Relaxed structures from a DFT study of these cases:
- the reaction Zr* + F* + HI(g) → ZrI* + HF(g) at a top Zr atom (originally bonded to already come out onto the surface, 6.4 Å from its site, and has 6 F) on fluorinated monoclinic ZrO2(-111), with 18.0 F per nm²
- the reaction ZrI* + 3 F* → Zr vacancy + ZrF3I(g) at a top Zr atom (originally bonded to already come out onto the surface, 6.4 Å from its site, and has 6 F) on fluorinated monoclinic ZrO2(-111), with 18.0 F per nm²
- the reaction Zr* + 4 F* → Zr vacancy + ZrF4(g) at a top Zr atom (originally bonded to already come out onto the surface, 6.4 Å from its site, and has 6 F) on fluorinated monoclinic ZrO2(-111), with 18.0 F per nm²
- the reaction Zr* + 4 F* + HI(g) → Zr vacancy + ZrF3I(g) + HF(g) at a top Zr atom (originally bonded to already come out onto the surface, 6.4 Å from its site, and has 6 F) on fluorinated monoclinic ZrO2(-111), with 18.0 F per nm²
- a top Zr atom (originally bonded to already come out onto the surface, 6.4 Å from its site, and has 6 F) carrying 1 I (the surface has 1 F fewer) on fluorinated monoclinic ZrO2(-111), with 18.0 F per nm²

They can include metastable forms and reference structures, such as a clean host or a free molecule. Learned potentials proposed many of the starting structures, and made any amorphous part.

A slab (F47IO48Zr36), relaxed in r2SCAN+rVV10 with the first 48 atoms held:
132
Lattice="11.9703 0 0 -4.9808 11.1149 0 0 0 30" pbc="T T F"
F 9.416 1.998 6.005
F 3.769 5.708 6.004
F -1.879 9.416 6
F 6.556 1.361 6.582
F 0.907 5.067 6.582
F 7.224 8.771 6.582
F 2.499 2.951 6.812
F 8.819 6.657 6.812
F 3.168 10.36 6.813
F -0.054 2.424 6.918
F 6.268 6.127 6.92
F 0.618 9.832 6.919
F 1.662 0.015 7.116
F 7.983 3.722 7.116
F 2.332 7.427 7.116
F 10.669 0.321 7.457
F 5.018 4.027 7.457
F -0.633 7.733 7.457
Zr 9.733 2.516 7.792
Zr 4.082 6.221 7.793
Zr -1.568 9.925 7.79
O 4.276 0.652 7.855
O -1.375 4.358 7.854
O 4.945 8.062 7.856
Zr 6.382 0.217 8.083
Zr 0.73 3.923 8.081
Zr 7.05 7.628 8.082
Zr 3.832 2.529 8.253
Zr -1.818 6.235 8.253
Zr 4.502 9.94 8.254
F 8.421 0.907 8.529
F 2.77 4.612 8.528
F -2.88 8.319 8.529
Zr 0.496 0.382 8.725
Zr 6.815 4.087 8.724
Zr 1.165 7.793 8.724
F 1.828 2.098 8.913
F 8.149 5.802 8.914
F 2.499 9.507 8.915
O 5.924 2.207 8.965
O 0.273 5.912 8.964
O 6.593 9.617 8.966
O -0.662 2.122 9.224
O 5.658 5.827 9.225
O 0.008 9.533 9.225
O 8.57 3.279 9.473
O 2.92 6.984 9.473
O -2.73 10.69 9.473
O 3.852 2.967 10.196
O -1.801 6.672 10.201
O 4.521 10.372 10.201
O 6.656 0.242 10.514
O 1.006 3.948 10.51
O 7.328 7.649 10.519
O 0.224 0.286 10.842
O 6.544 3.994 10.84
O 0.894 7.7 10.838
Zr 5.555 2.02 11.124
Zr -0.092 5.725 11.122
Zr 6.228 9.429 11.13
O 4.25 0.46 11.306
Zr -0.29 2.363 11.339
O -1.397 4.166 11.298
Zr 6.04 6.066 11.346
O 4.924 7.871 11.314
Zr 0.384 9.771 11.338
Zr 8.608 3.545 11.543
Zr 2.958 7.249 11.543
Zr -2.693 10.946 11.543
O 9.718 1.735 11.56
O 4.073 5.443 11.571
O -1.581 9.142 11.569
Zr 8.42 0.177 11.748
Zr 2.768 3.887 11.742
Zr -2.884 7.579 11.76
O 1.773 1.911 12.029
O 8.101 5.608 12.045
O 2.45 9.319 12.035
O 7.318 1.959 12.372
O 1.669 5.667 12.364
O -3.98 9.363 12.377
O 4.465 2.927 12.674
O -1.169 6.631 12.685
O 5.149 10.352 12.687
O -0.271 2.613 13.411
O 6.082 6.332 13.412
O 0.416 10.029 13.405
O 9.019 3.787 13.641
O 2.668 0.088 13.652
O 3.337 7.495 13.656
O 2.397 3.702 13.896
F 6.485 3.81 13.937
O -3.245 7.384 13.921
O 3.069 11.107 13.901
F 0.183 0.102 13.978
F 0.853 7.515 13.957
Zr 1.513 1.824 14.131
Zr 2.184 9.231 14.148
Zr 7.836 5.501 14.17
F 5.542 1.278 14.339
F -0.08 4.969 14.388
F 6.224 8.7 14.358
Zr 4.481 3.373 14.615
Zr -1.146 7.077 14.623
Zr 5.162 10.798 14.629
Zr 7.573 1.982 14.772
Zr 1.959 5.693 14.789
Zr -3.706 9.382 14.802
O 9.679 1.568 15.02
O 4.059 5.258 14.998
O -1.601 8.954 15.013
Zr -1.421 3.388 15.124
Zr 4.917 7.1 15.099
Zr -0.746 10.798 15.097
F 3.293 1.88 15.421
F -2.312 5.563 15.425
F 3.976 9.297 15.422
F 0.359 2.218 15.743
F 6.662 5.894 15.767
F 1.015 9.596 15.757
F 8.284 3.565 15.879
F 5.814 2.94 16.049
F 2.752 7.183 15.966
F -2.909 10.871 15.968
F 0.204 6.668 16.059
F 6.492 10.368 16.071
F 7.417 0.846 16.281
F 1.825 4.546 16.295
F 8.089 8.239 16.302
F 4.56 0.204 16.88
F 5.233 7.617 16.886
I -1.203 3.777 17.863

A slab (F47IO48Zr36), relaxed in r2SCAN+rVV10 with the first 48 atoms held:
132
Lattice="11.9703 0 0 -4.9808 11.1149 0 0 0 30" pbc="T T F"
F 9.416 1.998 6.005
F 3.769 5.708 6.004
F -1.879 9.416 6
F 6.556 1.361 6.582
F 0.907 5.067 6.582
F 7.224 8.771 6.582
F 2.499 2.951 6.812
F 8.819 6.657 6.812
F 3.168 10.36 6.813
F -0.054 2.424 6.918
F 6.268 6.127 6.92
F 0.618 9.832 6.919
F 1.662 0.015 7.116
F 7.983 3.722 7.116
F 2.332 7.427 7.116
F 10.669 0.321 7.457
F 5.018 4.027 7.457
F -0.633 7.733 7.457
Zr 9.733 2.516 7.792
Zr 4.082 6.221 7.793
Zr -1.568 9.925 7.79
O 4.276 0.652 7.855
O -1.375 4.358 7.854
O 4.945 8.062 7.856
Zr 6.382 0.217 8.083
Zr 0.73 3.923 8.081
Zr 7.05 7.628 8.082
Zr 3.832 2.529 8.253
Zr -1.818 6.235 8.253
Zr 4.502 9.94 8.254
F 8.421 0.907 8.529
F 2.77 4.612 8.528
F -2.88 8.319 8.529
Zr 0.496 0.382 8.725
Zr 6.815 4.087 8.724
Zr 1.165 7.793 8.724
F 1.828 2.098 8.913
F 8.149 5.802 8.914
F 2.499 9.507 8.915
O 5.924 2.207 8.965
O 0.273 5.912 8.964
O 6.593 9.617 8.966
O -0.662 2.122 9.224
O 5.658 5.827 9.225
O 0.008 9.533 9.225
O 8.57 3.279 9.473
O 2.92 6.984 9.473
O -2.73 10.69 9.473
O 3.848 2.974 10.201
O -1.801 6.66 10.199
O 4.526 10.368 10.188
O 6.652 0.259 10.513
O 0.999 3.952 10.53
O 7.336 7.625 10.516
O 0.222 0.289 10.835
O 6.554 3.996 10.843
O 0.887 7.698 10.836
Zr -0.083 5.728 11.124
Zr 6.244 9.416 11.116
Zr 5.524 2.041 11.154
O 4.239 0.463 11.287
Zr -0.283 2.365 11.337
Zr 6.034 6.058 11.344
O 4.931 7.869 11.294
Zr 0.385 9.785 11.345
O -1.408 4.169 11.351
Zr 8.608 3.541 11.546
Zr 2.956 7.267 11.543
Zr -2.695 10.946 11.542
O 9.708 1.741 11.571
O 4.068 5.453 11.552
O -1.567 9.141 11.593
Zr 8.42 0.158 11.702
Zr 2.796 3.887 11.772
Zr -2.881 7.576 11.755
O 1.772 1.904 12.023
O 2.42 9.333 12.022
O 8.118 5.581 12.085
O 7.3 1.975 12.403
O 1.685 5.683 12.38
O -3.973 9.354 12.351
O 5.178 10.336 12.645
O 4.483 2.941 12.708
O -1.18 6.641 12.662
O -0.268 2.617 13.407
O 6.052 6.279 13.401
O 0.469 10.191 13.423
O 3.354 7.592 13.618
O 2.662 0.077 13.65
O 8.886 3.701 13.794
O 3.139 11.092 13.813
F 0.199 0.084 13.933
O 2.364 3.69 13.906
O -3.259 7.39 13.914
F 0.823 7.589 13.883
Zr 1.508 1.8 14.121
Zr 7.783 5.521 14.194
Zr 2.174 9.263 14.184
F 6.434 3.771 14.291
F -0.09 4.996 14.277
F 6.234 8.673 14.337
F 5.534 1.452 14.589
Zr 7.687 1.914 14.642
Zr -1.156 7.092 14.589
Zr 5.202 10.777 14.584
Zr 4.371 3.423 14.753
Zr 1.912 5.731 14.758
Zr -3.684 9.377 14.798
O 3.986 5.365 14.901
O 9.748 1.532 14.999
O -1.584 8.973 14.952
Zr -1.33 3.389 15.138
Zr 4.868 7.161 15.105
Zr -0.739 10.83 15.126
F 3.203 1.83 15.428
F -2.299 5.571 15.369
F 3.991 9.338 15.436
F 0.337 2.101 15.757
F 6.646 6.11 15.768
F 0.929 9.514 15.759
F 2.648 7.312 15.874
F 0.22 6.647 15.997
F 6.538 10.329 16.033
F -2.884 10.831 15.991
F 7.393 0.621 16.071
F 1.885 4.564 16.259
F 8.158 8.245 16.315
F 5.058 3.313 16.526
F -0.695 4.112 16.767
F 4.554 0.183 16.923
F 5.042 7.57 16.94
I 8.184 3.492 17.045

A slab (F47IO48Zr36), relaxed in r2SCAN+rVV10 with the first 48 atoms held:
132
Lattice="11.9703 0 0 -4.9808 11.1149 0 0 0 30" pbc="T T F"
F 9.416 1.998 6.005
F 3.769 5.708 6.004
F -1.879 9.416 6
F 6.556 1.361 6.582
F 0.907 5.067 6.582
F 7.224 8.771 6.582
F 2.499 2.951 6.812
F 8.819 6.657 6.812
F 3.168 10.36 6.813
F -0.054 2.424 6.918
F 6.268 6.127 6.92
F 0.618 9.832 6.919
F 1.662 0.015 7.116
F 7.983 3.722 7.116
F 2.332 7.427 7.116
F 10.669 0.321 7.457
F 5.018 4.027 7.457
F -0.633 7.733 7.457
Zr 9.733 2.516 7.792
Zr 4.082 6.221 7.793
Zr -1.568 9.925 7.79
O 4.276 0.652 7.855
O -1.375 4.358 7.854
O 4.945 8.062 7.856
Zr 6.382 0.217 8.083
Zr 0.73 3.923 8.081
Zr 7.05 7.628 8.082
Zr 3.832 2.529 8.253
Zr -1.818 6.235 8.253
Zr 4.502 9.94 8.254
F 8.421 0.907 8.529
F 2.77 4.612 8.528
F -2.88 8.319 8.529
Zr 0.496 0.382 8.725
Zr 6.815 4.087 8.724
Zr 1.165 7.793 8.724
F 1.828 2.098 8.913
F 8.149 5.802 8.914
F 2.499 9.507 8.915
O 5.924 2.207 8.965
O 0.273 5.912 8.964
O 6.593 9.617 8.966
O -0.662 2.122 9.224
O 5.658 5.827 9.225
O 0.008 9.533 9.225
O 8.57 3.279 9.473
O 2.92 6.984 9.473
O -2.73 10.69 9.473
O 3.846 2.958 10.203
O -1.82 6.664 10.203
O 4.531 10.372 10.213
O 6.666 0.252 10.535
O 0.983 3.874 10.503
O 7.358 7.654 10.578
O 0.245 0.308 10.823
O 6.553 3.992 10.826
O 0.867 7.721 10.823
Zr 5.569 2.014 11.11
Zr -0.085 5.723 11.134
Zr 6.189 9.436 11.175
O 4.237 0.459 11.285
Zr -0.287 2.349 11.274
O -1.404 4.155 11.33
O 4.942 7.849 11.255
Zr 0.402 9.764 11.34
Zr 6.049 6.063 11.382
O 9.731 1.756 11.521
Zr 8.608 3.557 11.487
Zr 2.955 7.227 11.541
Zr -2.671 10.974 11.514
O 4.129 5.399 11.634
O -1.588 9.161 11.625
Zr 8.462 0.162 11.793
Zr 2.765 3.889 11.795
Zr -2.869 7.553 11.788
O 2.454 9.3 11.999
O 8.083 5.582 12.131
O 1.703 5.67 12.133
O 1.764 1.869 12.16
O 7.356 1.993 12.382
O -3.978 9.442 12.4
O 4.465 2.806 12.668
O -1.184 6.61 12.686
O 5.218 10.37 12.751
F -0.175 2.751 13.348
O 0.499 10.195 13.371
O 6.037 6.415 13.475
F 8.942 3.76 13.627
O 3.489 7.585 13.575
O 2.651 0.018 13.863
O 2.505 3.763 13.948
O -3.271 7.434 13.936
O 3.08 11.085 13.856
F 0.811 7.673 13.986
Zr 2.231 9.191 14.12
O 6.484 3.859 14.16
F 9.869 1.69 14.308
Zr 1.439 1.816 14.267
F 0.179 5.173 14.311
Zr 7.758 5.456 14.298
Zr -3.538 9.452 14.512
O 0.223 0.211 14.626
Zr 7.694 2.048 14.645
Zr 4.617 3.306 14.559
F 6.262 8.849 14.61
Zr -1.092 6.992 14.653
Zr 5.158 10.877 14.815
O 5.74 1.516 15.014
O -1.524 8.954 14.97
Zr 4.814 7.046 15.053
Zr -0.531 10.908 15.064
O 4.095 5.152 15.328
F -2.401 5.615 15.43
F 3.92 9.241 15.409
F 3.276 1.832 15.452
Zr 1.855 5.18 15.536
F 0.92 3.08 15.767
F 1.158 9.815 15.786
F 6.713 6.163 15.858
F 2.656 7.091 15.854
F 8.113 3.456 15.97
F 8.58 0.772 16.077
F 0.192 6.512 16.232
F -3.957 9.108 16.445
F 5.769 10.469 16.732
F 5.278 7.829 16.91
F -1.135 10.833 16.867
F 2.122 4.68 17.318
Zr 6.568 9.068 18.194
F -4.372 10.521 18.816
I 7.987 6.891 19.099
F 5.102 9.195 19.364

A slab (F47IO48Zr36), relaxed in r2SCAN+rVV10 with the first 48 atoms held:
132
Lattice="11.9703 0 0 -4.9808 11.1149 0 0 0 30" pbc="T T F"
F 9.416 1.998 6.005
F 3.769 5.708 6.004
F -1.879 9.416 6
F 6.556 1.361 6.582
F 0.907 5.067 6.582
F 7.224 8.771 6.582
F 2.499 2.951 6.812
F 8.819 6.657 6.812
F 3.168 10.36 6.813
F -0.054 2.424 6.918
F 6.268 6.127 6.92
F 0.618 9.832 6.919
F 1.662 0.015 7.116
F 7.983 3.722 7.116
F 2.332 7.427 7.116
F 10.669 0.321 7.457
F 5.018 4.027 7.457
F -0.633 7.733 7.457
Zr 9.733 2.516 7.792
Zr 4.082 6.221 7.793
Zr -1.568 9.925 7.79
O 4.276 0.652 7.855
O -1.375 4.358 7.854
O 4.945 8.062 7.856
Zr 6.382 0.217 8.083
Zr 0.73 3.923 8.081
Zr 7.05 7.628 8.082
Zr 3.832 2.529 8.253
Zr -1.818 6.235 8.253
Zr 4.502 9.94 8.254
F 8.421 0.907 8.529
F 2.77 4.612 8.528
F -2.88 8.319 8.529
Zr 0.496 0.382 8.725
Zr 6.815 4.087 8.724
Zr 1.165 7.793 8.724
F 1.828 2.098 8.913
F 8.149 5.802 8.914
F 2.499 9.507 8.915
O 5.924 2.207 8.965
O 0.273 5.912 8.964
O 6.593 9.617 8.966
O -0.662 2.122 9.224
O 5.658 5.827 9.225
O 0.008 9.533 9.225
O 8.57 3.279 9.473
O 2.92 6.984 9.473
O -2.73 10.69 9.473
O 3.823 2.949 10.22
O -1.809 6.628 10.206
O 4.527 10.393 10.199
O 6.64 0.248 10.537
O 0.994 3.903 10.528
O 7.355 7.635 10.542
O 0.239 0.303 10.821
O 6.553 4.007 10.817
O 0.886 7.707 10.835
Zr 6.205 9.425 11.132
Zr 5.514 2.056 11.171
Zr -0.057 5.711 11.15
O 4.934 7.866 11.238
Zr -0.257 2.354 11.284
Zr 6.036 6.061 11.336
Zr 0.401 9.767 11.334
O 4.238 0.458 11.371
O -1.386 4.148 11.4
Zr 8.619 3.531 11.484
Zr 2.96 7.226 11.536
Zr -2.684 10.977 11.529
O 9.734 1.742 11.56
O 4.1 5.433 11.563
O -1.596 9.151 11.57
Zr 8.428 0.171 11.762
Zr -2.848 7.551 11.751
Zr 2.811 3.868 11.88
O 2.465 9.328 12.007
O 1.755 1.887 12.141
O 8.094 5.549 12.115
O 7.336 2.005 12.323
O 1.707 5.664 12.266
O -3.979 9.403 12.352
O 4.51 2.951 12.729
O -1.151 6.643 12.684
O 5.199 10.357 12.695
F -0.323 2.505 13.375
O 6.016 6.391 13.409
O 0.46 9.998 13.389
O 3.468 7.61 13.57
F 8.854 3.669 13.716
O -2.328 11.054 13.821
O 8.081 0.022 13.915
O -3.272 7.406 13.887
O 2.384 3.702 14.054
F 0.901 7.488 14.113
Zr 2.22 9.192 14.127
Zr 7.685 5.493 14.203
Zr 1.419 1.768 14.319
F 0.027 5.053 14.336
O 0.245 0.052 14.472
O 6.538 3.841 14.547
F 6.274 8.785 14.527
Zr -3.515 9.399 14.479
Zr 7.54 2.003 14.637
O 5.634 1.378 14.723
Zr -1.169 6.929 14.668
Zr 5.271 10.835 14.678
F 9.733 1.632 14.921
Zr 4.532 3.333 14.876
O -1.533 8.877 14.982
O 4.025 5.333 15.078
Zr 4.841 7.144 15.055
Zr -0.559 10.862 15.06
Zr 1.857 5.517 15.171
F 3.219 1.696 15.449
F 9.441 5.562 15.43
F 3.976 9.306 15.362
F 6.722 6.308 15.795
F 1.202 9.852 15.797
F 0.576 2.398 15.894
F 2.72 7.283 15.923
F 0.136 6.55 16.21
F -4.004 9.126 16.405
F 7.731 1.884 16.514
F 4.898 3.261 16.739
F 5.727 10.538 16.658
F 1.933 4.555 16.759
F 5.273 7.908 16.921
F -1.138 10.749 16.863
Zr 6.553 9.175 18.182
F -4.344 10.624 18.724
I 7.906 6.983 19.133
F 5.082 9.382 19.332

A slab (F47IO48Zr36), relaxed in r2SCAN+rVV10 with the first 48 atoms held:
132
Lattice="11.9703 0 0 -4.9808 11.1149 0 0 0 30" pbc="T T F"
F 9.416 1.998 6.005
F 3.769 5.708 6.004
F -1.879 9.416 6
F 6.556 1.361 6.582
F 0.907 5.067 6.582
F 7.224 8.771 6.582
F 2.499 2.951 6.812
F 8.819 6.657 6.812
F 3.168 10.36 6.813
F -0.054 2.424 6.918
F 6.268 6.127 6.92
F 0.618 9.832 6.919
F 1.662 0.015 7.116
F 7.983 3.722 7.116
F 2.332 7.427 7.116
F 10.669 0.321 7.457
F 5.018 4.027 7.457
F -0.633 7.733 7.457
Zr 9.733 2.516 7.792
Zr 4.082 6.221 7.793
Zr -1.568 9.925 7.79
O 4.276 0.652 7.855
O -1.375 4.358 7.854
O 4.945 8.062 7.856
Zr 6.382 0.217 8.083
Zr 0.73 3.923 8.081
Zr 7.05 7.628 8.082
Zr 3.832 2.529 8.253
Zr -1.818 6.235 8.253
Zr 4.502 9.94 8.254
F 8.421 0.907 8.529
F 2.77 4.612 8.528
F -2.88 8.319 8.529
Zr 0.496 0.382 8.725
Zr 6.815 4.087 8.724
Zr 1.165 7.793 8.724
F 1.828 2.098 8.913
F 8.149 5.802 8.914
F 2.499 9.507 8.915
O 5.924 2.207 8.965
O 0.273 5.912 8.964
O 6.593 9.617 8.966
O -0.662 2.122 9.224
O 5.658 5.827 9.225
O 0.008 9.533 9.225
O 8.57 3.279 9.473
O 2.92 6.984 9.473
O -2.73 10.69 9.473
O 3.832 2.948 10.226
O -1.802 6.649 10.197
O 4.527 10.406 10.186
O 6.647 0.266 10.548
O 1.01 3.906 10.548
O 7.343 7.627 10.516
O 0.238 0.314 10.814
O 6.55 3.999 10.826
O 0.885 7.703 10.837
Zr -0.061 5.721 11.148
Zr 6.201 9.424 11.117
Zr 5.527 2.053 11.18
O 4.928 7.857 11.218
Zr -0.271 2.352 11.284
O -1.392 4.155 11.342
Zr 6.034 6.067 11.346
Zr 0.407 9.77 11.348
O 4.242 0.458 11.361
Zr 8.615 3.55 11.486
Zr -2.682 10.955 11.509
O 9.743 1.754 11.585
O 4.096 5.429 11.588
Zr 2.961 7.245 11.552
O -1.58 9.149 11.599
Zr -2.873 7.556 11.74
Zr 8.432 0.165 11.761
Zr 2.803 3.878 11.862
O 2.455 9.33 12
O 1.775 1.859 12.141
O 8.085 5.577 12.095
O 1.703 5.672 12.311
O -3.984 9.395 12.298
O 7.349 2.015 12.385
O -1.183 6.627 12.663
O 5.179 10.307 12.664
O 4.498 2.925 12.752
F -0.217 2.664 13.367
O 6.043 6.424 13.421
O 0.497 10.07 13.407
O 3.484 7.65 13.573
F 8.907 3.78 13.661
O -2.32 11.06 13.819
O 8.099 0.008 13.876
O -3.267 7.447 13.888
O 2.356 3.699 14.018
F 0.863 7.534 13.992
O 0.215 0.12 14.236
Zr 1.467 1.734 14.237
Zr 7.672 5.51 14.215
Zr 2.253 9.206 14.16
F -0.031 5.073 14.319
O 6.535 3.816 14.471
Zr -3.553 9.441 14.493
F 5.62 1.354 14.604
Zr -1.181 6.948 14.633
Zr 5.242 10.892 14.638
Zr 7.723 2.054 14.675
F 6.325 8.83 14.731
O 9.769 1.701 14.832
Zr 4.515 3.44 14.82
O 3.993 5.364 15.048
Zr 1.831 5.59 15.034
O -1.516 8.91 15.006
Zr 4.85 7.196 15.146
Zr -0.598 10.755 15.094
F 3.258 1.717 15.385
F 9.432 5.657 15.444
F 4.028 9.358 15.448
F 6.76 6.339 15.822
F 2.609 7.368 15.814
F 1.149 9.758 15.804
F 0.417 2.196 15.95
F 0.17 6.631 16.135
F 8.551 3.308 16.239
F 7.54 0.991 16.274
F -3.726 9.795 16.356
F 10.708 0.239 16.611
F 5.054 3.088 16.616
F 1.879 4.531 16.58
Zr 10.372 2.412 16.759
F -0.908 10.898 16.949
F -0.904 4.153 16.955
F 4.917 7.499 17.015
I 9.744 1.905 19.344

A slab (F47IO48Zr36), relaxed in r2SCAN+rVV10 with the first 48 atoms held:
132
Lattice="11.9703 0 0 -4.9808 11.1149 0 0 0 30" pbc="T T F"
F 9.416 1.998 6.005
F 3.769 5.708 6.004
F -1.879 9.416 6
F 6.556 1.361 6.582
F 0.907 5.067 6.582
F 7.224 8.771 6.582
F 2.499 2.951 6.812
F 8.819 6.657 6.812
F 3.168 10.36 6.813
F -0.054 2.424 6.918
F 6.268 6.127 6.92
F 0.618 9.832 6.919
F 1.662 0.015 7.116
F 7.983 3.722 7.116
F 2.332 7.427 7.116
F 10.669 0.321 7.457
F 5.018 4.027 7.457
F -0.633 7.733 7.457
Zr 9.733 2.516 7.792
Zr 4.082 6.221 7.793
Zr -1.568 9.925 7.79
O 4.276 0.652 7.855
O -1.375 4.358 7.854
O 4.945 8.062 7.856
Zr 6.382 0.217 8.083
Zr 0.73 3.923 8.081
Zr 7.05 7.628 8.082
Zr 3.832 2.529 8.253
Zr -1.818 6.235 8.253
Zr 4.502 9.94 8.254
F 8.421 0.907 8.529
F 2.77 4.612 8.528
F -2.88 8.319 8.529
Zr 0.496 0.382 8.725
Zr 6.815 4.087 8.724
Zr 1.165 7.793 8.724
F 1.828 2.098 8.913
F 8.149 5.802 8.914
F 2.499 9.507 8.915
O 5.924 2.207 8.965
O 0.273 5.912 8.964
O 6.593 9.617 8.966
O -0.662 2.122 9.224
O 5.658 5.827 9.225
O 0.008 9.533 9.225
O 8.57 3.279 9.473
O 2.92 6.984 9.473
O -2.73 10.69 9.473
O 3.827 2.943 10.207
O -1.818 6.653 10.202
O 4.528 10.383 10.205
O 6.654 0.233 10.504
O 0.975 3.878 10.505
O 7.351 7.654 10.54
O 0.239 0.301 10.833
O 6.553 3.997 10.83
O 0.876 7.729 10.83
Zr 5.555 2.014 11.087
Zr -0.088 5.715 11.123
Zr 6.222 9.421 11.135
O 4.243 0.472 11.324
Zr -0.291 2.343 11.288
Zr 6.026 6.061 11.333
O 4.943 7.862 11.275
O -1.394 4.136 11.377
Zr 0.385 9.773 11.359
O 4.079 5.427 11.534
Zr 2.943 7.229 11.537
Zr -2.68 10.964 11.542
O 9.718 1.736 11.602
Zr 8.607 3.559 11.56
O -1.583 9.148 11.598
Zr 8.432 0.146 11.764
Zr 2.756 3.906 11.797
Zr -2.872 7.56 11.782
O 2.443 9.331 12.036
O 8.064 5.619 12.089
O 1.757 1.893 12.155
O 1.685 5.673 12.154
O 7.287 1.944 12.336
O -3.983 9.399 12.399
O 4.574 2.996 12.667
O -1.187 6.592 12.677
O 5.198 10.343 12.695
F -0.276 2.499 13.41
O 5.922 6.184 13.445
O 0.471 10.14 13.429
O 3.477 7.58 13.573
O 8.745 3.697 13.686
O -2.295 11.093 13.695
O 2.462 3.732 13.936
O -3.254 7.404 13.928
O 8.132 0.027 13.955
F 0.813 7.585 14.02
Zr 2.186 9.16 14.143
Zr 7.737 5.448 14.21
Zr 1.474 1.714 14.259
F 0.103 5.059 14.314
O 0.218 0.099 14.495
Zr 7.777 2.098 14.54
F 6.21 8.743 14.505
F 5.657 1.375 14.612
Zr 4.577 3.34 14.58
Zr -1.122 6.87 14.646
Zr -3.522 9.432 14.601
Zr 5.232 10.736 14.683
O 6.512 3.778 14.777
F 9.831 1.592 15.01
O -1.485 8.829 15.042
Zr 4.771 6.993 15.055
Zr -0.657 10.725 15.194
F 3.373 1.829 15.377
O 4.014 5.124 15.351
F 3.893 9.238 15.414
Zr 1.798 5.125 15.545
F -2.488 5.569 15.486
F 0.96 2.969 15.77
F 6.704 6.253 15.79
F 2.619 7.05 15.844
F 1.118 9.638 15.812
F -2.665 10.775 16.045
F 0.162 6.406 16.242
F 7.634 1.793 16.413
F 7.829 8.718 16.395
F 5.758 10.398 16.643
F 4.74 0.291 16.914
F 5.153 7.76 16.919
F 2.072 4.631 17.324
Zr 6.499 8.971 18.167
F -4.304 10.355 18.691
I 7.639 6.749 19.306
F 5.009 9.339 19.255

A slab (F47IO48Zr36), relaxed in r2SCAN+rVV10 with the first 48 atoms held:
132
Lattice="11.9703 0 0 -4.9808 11.1149 0 0 0 30" pbc="T T F"
F 9.416 1.998 6.005
F 3.769 5.708 6.004
F -1.879 9.416 6
F 6.556 1.361 6.582
F 0.907 5.067 6.582
F 7.224 8.771 6.582
F 2.499 2.951 6.812
F 8.819 6.657 6.812
F 3.168 10.36 6.813
F -0.054 2.424 6.918
F 6.268 6.127 6.92
F 0.618 9.832 6.919
F 1.662 0.015 7.116
F 7.983 3.722 7.116
F 2.332 7.427 7.116
F 10.669 0.321 7.457
F 5.018 4.027 7.457
F -0.633 7.733 7.457
Zr 9.733 2.516 7.792
Zr 4.082 6.221 7.793
Zr -1.568 9.925 7.79
O 4.276 0.652 7.855
O -1.375 4.358 7.854
O 4.945 8.062 7.856
Zr 6.382 0.217 8.083
Zr 0.73 3.923 8.081
Zr 7.05 7.628 8.082
Zr 3.832 2.529 8.253
Zr -1.818 6.235 8.253
Zr 4.502 9.94 8.254
F 8.421 0.907 8.529
F 2.77 4.612 8.528
F -2.88 8.319 8.529
Zr 0.496 0.382 8.725
Zr 6.815 4.087 8.724
Zr 1.165 7.793 8.724
F 1.828 2.098 8.913
F 8.149 5.802 8.914
F 2.499 9.507 8.915
O 5.924 2.207 8.965
O 0.273 5.912 8.964
O 6.593 9.617 8.966
O -0.662 2.122 9.224
O 5.658 5.827 9.225
O 0.008 9.533 9.225
O 8.57 3.279 9.473
O 2.92 6.984 9.473
O -2.73 10.69 9.473
O 3.829 2.952 10.21
O -1.813 6.647 10.204
O 4.529 10.388 10.197
O 6.649 0.237 10.499
O 0.983 3.901 10.508
O 7.344 7.648 10.529
O 0.229 0.295 10.834
O 6.549 4.001 10.832
O 0.885 7.718 10.834
Zr 5.546 2.021 11.093
Zr -0.086 5.721 11.132
Zr 6.223 9.419 11.13
O 4.251 0.472 11.332
Zr -0.274 2.341 11.297
Zr 6.027 6.061 11.329
O 4.932 7.861 11.27
O -1.386 4.142 11.387
Zr 0.381 9.77 11.353
Zr 2.951 7.225 11.536
Zr -2.686 10.976 11.547
O 9.723 1.738 11.612
Zr 8.613 3.563 11.557
O 4.074 5.424 11.551
O -1.581 9.149 11.576
Zr 8.428 0.155 11.744
Zr 2.739 3.885 11.808
Zr -2.868 7.564 11.772
O 2.45 9.329 12.029
O 1.769 1.901 12.111
O 8.08 5.617 12.076
O 1.68 5.668 12.231
O 7.279 1.955 12.325
O -3.974 9.382 12.372
O 4.539 2.995 12.695
O -1.158 6.634 12.685
O 5.167 10.321 12.677
F -0.256 2.5 13.396
O 5.975 6.264 13.424
O 0.462 10.074 13.431
O 3.442 7.558 13.594
O 8.724 3.701 13.685
O -2.266 11.074 13.681
O 8.115 0.047 13.931
O -3.248 7.401 13.925
O 2.385 3.723 13.983
F 0.899 7.483 14.108
Zr 2.212 9.198 14.135
Zr 7.731 5.447 14.2
O 0.222 0.04 14.345
Zr 1.477 1.686 14.325
F 0.024 5.036 14.339
Zr 7.742 2.106 14.53
F 6.245 8.755 14.478
F 5.636 1.364 14.593
Zr 4.528 3.377 14.604
Zr -3.526 9.431 14.587
Zr 5.26 10.804 14.642
Zr -1.168 6.88 14.664
O 6.477 3.79 14.767
F 9.807 1.632 14.979
Zr 4.854 7.094 15.043
O -1.485 8.835 15.065
O 4.04 5.243 15.187
Zr 1.851 5.492 15.188
Zr -0.662 10.728 15.19
F 3.385 1.841 15.403
F 3.967 9.286 15.365
F 9.452 5.575 15.503
F 6.715 6.25 15.799
F 1.154 9.68 15.803
F 0.685 2.328 15.918
F 2.744 7.21 15.952
F -2.712 10.821 16.002
F 0.164 6.517 16.212
F 7.608 1.782 16.4
F 7.846 8.73 16.398
F 5.841 10.478 16.581
F 1.918 4.502 16.763
F 4.695 0.251 16.933
F 5.234 7.829 16.912
Zr 6.501 9.105 18.168
F -4.196 10.395 18.687
F 7.225 7.529 18.912
I 4.329 9.728 19.707
